Relaxed surfaces of ScAgS2 (I41md)

Miller indices refer to the conventional cell with roughly a = 5.2 Å, c = 11.6 Å. A slab's termination, or an adsorbate's site, needn't be the most stable one. Unless it was free, the lattice is the bulk crystal's, which may come from another functional.

A (101) slab (6 Ag, 12 S and 6 Sc atoms), relaxed in r2SCAN with the first 8 atoms held:
24
Lattice="5.2062 0 0 -2.6031 6.3594 0 0 0 28.0173" pbc="T T F"
S 0 6.078 12.2
Ag 2.603 6.2 12.255
Sc 2.603 2.087 13.263
S 0 2.365 13.388
S 2.603 4.414 14.307
Sc 0 4.734 14.45
S 2.603 0.702 15.494
Ag 0 1.422 15.817
S 2.603 2.032 7.42
Ag 0 2.054 7.857
S 0 4.657 8.387
Sc 2.603 4.145 8.727
Sc 2.603 0.596 9.496
S 0 0.194 9.622
S 2.603 2.876 10.806
Ag 0 3.696 10.848
Ag 2.603 3.211 16.751
S 0 4.037 16.941
S 0 0.316 18.169
Sc 0 6.308 18.215
Sc 0 2.75 18.994
S 2.603 2.269 19.253
Ag 2.603 4.824 19.986
S 0 4.866 20.312

A (100) slab (8 Ag, 16 S and 8 Sc atoms), relaxed in r2SCAN with the first 16 atoms held:
32
Lattice="5.2062 0 0 0 11.6045 0 0 0 22.7093" pbc="T T F"
Ag 2.603 0.427 10.053
S 2.603 3.195 10.053
Ag 0 3.328 10.053
Sc 2.603 5.791 10.053
S 0 6.096 10.053
S 2.603 8.342 10.053
Sc 0 8.692 10.053
S 0 11.243 10.053
S 2.603 0.294 12.656
S 0 2.539 12.656
Sc 2.603 2.89 12.656
S 2.603 5.44 12.656
Ag 0 6.229 12.656
S 0 8.997 12.656
Ag 2.603 9.131 12.656
Sc 0 11.594 12.656
S 2.603 0.383 7.265
S 0 2.566 7.359
Ag 0 6.329 7.424
S 0 9.05 7.422
S 2.603 5.471 7.465
Sc 2.603 2.985 7.625
Sc 0 0.008 7.653
Ag 2.603 9.377 7.654
Ag 0 3.575 15.055
Sc 2.603 5.81 15.056
Sc 0 8.788 15.084
S 0 11.273 15.245
Ag 2.603 0.527 15.285
S 2.603 3.247 15.288
S 0 6.185 15.445
S 2.603 8.368 15.35

A (001) slab (6 Ag, 12 S and 6 Sc atoms), relaxed in r2SCAN with the first 8 atoms held:
24
Lattice="5.2062 0 0 0 5.2062 0 0 0 30.1946" pbc="T T F"
S 2.603 2.603 13.252
Sc 2.603 0 13.603
S 0 0 13.908
Ag 0 2.603 14.041
S 2.603 0 16.153
Sc 0 0 16.504
S 0 2.603 16.809
Ag 2.603 2.603 16.942
S 0 0 7.347
Ag 2.603 0 7.79
Sc 0 2.603 8.035
S 2.603 2.603 8.139
Ag 0 0 9.941
S 0 2.603 10.475
Sc 2.603 2.603 10.742
S 2.603 0 11.04
S 0 0 19.1
Sc 0 2.603 19.341
S 2.603 2.603 19.691
Ag 2.603 0 20.234
S 0 2.603 21.977
Sc 2.603 2.603 22.137
Ag 0 0 22.329
S 2.603 0 22.82

A (112) slab (8 Ag, 16 S and 8 Sc atoms), relaxed in r2SCAN with the first 12 atoms held:
32
Lattice="6.8716 0 0 0 7.3627 0 0 0 26.9827" pbc="T T F"
Sc 4.89 3.681 11.949
Sc 1.454 5.522 11.949
Ag 5.26 0 12.184
Ag 1.824 1.841 12.184
S 0.172 3.681 13.316
S 3.608 5.522 13.316
S 0.726 0 13.667
S 4.161 1.841 13.667
Sc 2.918 0 15.058
Sc 6.354 1.841 15.058
Ag 3.288 3.681 15.293
Ag 6.724 5.522 15.293
S 4.594 0.026 7.538
S 1.158 1.815 7.538
Sc 6.634 0.283 8.906
Sc 3.198 1.558 8.906
Ag 0.29 3.44 9.153
Ag 3.726 5.763 9.153
S 1.965 0.062 10.383
S 5.4 1.779 10.383
S 2.808 3.816 10.432
S 6.244 5.387 10.432
S 4.958 0.128 16.598
S 1.523 1.713 16.598
S 5.773 3.687 16.715
S 2.337 5.516 16.715
Ag 3.991 1.973 17.977
Ag 0.555 7.231 17.977
Sc 1.126 3.967 18.148
Sc 4.562 5.237 18.148
S 3.161 3.689 19.516
S 6.596 5.514 19.516

A (100) slab (16 Ag, 32 S and 16 Sc atoms), relaxed in r2SCAN with the first 16 atoms held:
64
Lattice="5.2062 0 0 0 23.2091 0 0 0 25.3124" pbc="T T F"
S 2.603 0.294 12.656
S 0 2.539 12.656
Sc 2.603 2.89 12.656
S 2.603 5.44 12.656
Ag 0 6.229 12.656
S 0 8.997 12.656
Ag 2.603 9.131 12.656
Sc 0 11.594 12.656
S 2.603 11.898 12.656
S 0 14.144 12.656
Sc 2.603 14.495 12.656
S 2.603 17.045 12.656
Ag 0 17.834 12.656
S 0 20.602 12.656
Ag 2.603 20.735 12.656
Sc 0 23.198 12.656
S 2.603 0.376 7.288
S 0 2.531 7.29
S 2.603 5.396 7.306
S 0 20.729 7.318
Sc 2.603 2.947 7.708
Ag 0 5.172 7.678
Sc 0 23.183 7.711
Ag 2.603 20.96 7.788
Sc 2.603 6.007 9.778
S 0 17.627 9.83
Sc 0 20.155 9.777
Ag 2.603 0.34 9.933
Ag 0 2.731 9.95
S 2.603 8.508 9.867
S 0 6.235 10.032
Ag 2.603 12.012 10.011
S 2.603 14.76 10.016
S 2.603 3.324 10.099
S 0 11.327 10.062
Ag 0 14.948 10.146
S 2.603 19.866 10.109
S 0 22.787 10.099
Sc 0 8.843 10.24
Sc 2.603 17.269 10.276
Sc 2.603 5.664 15.036
Sc 0 20.448 15.072
Ag 0 3.343 15.166
S 2.603 8.262 15.203
S 0 11.182 15.214
S 2.603 14.929 15.214
Ag 2.603 0.408 15.302
S 2.603 3.155 15.297
S 0 17.839 15.28
S 0 22.931 15.25
Ag 2.603 11.945 15.379
Ag 0 14.335 15.363
S 2.603 20.113 15.446
S 0 6.022 15.483
Sc 0 8.551 15.536
Sc 2.603 17.611 15.534
Ag 2.603 9.355 17.525
Sc 0 11.579 17.601
Sc 2.603 14.551 17.604
Ag 0 16.776 17.635
S 0 9.124 17.994
S 2.603 11.98 18.025
S 0 14.136 18.022
S 2.603 17 18.007
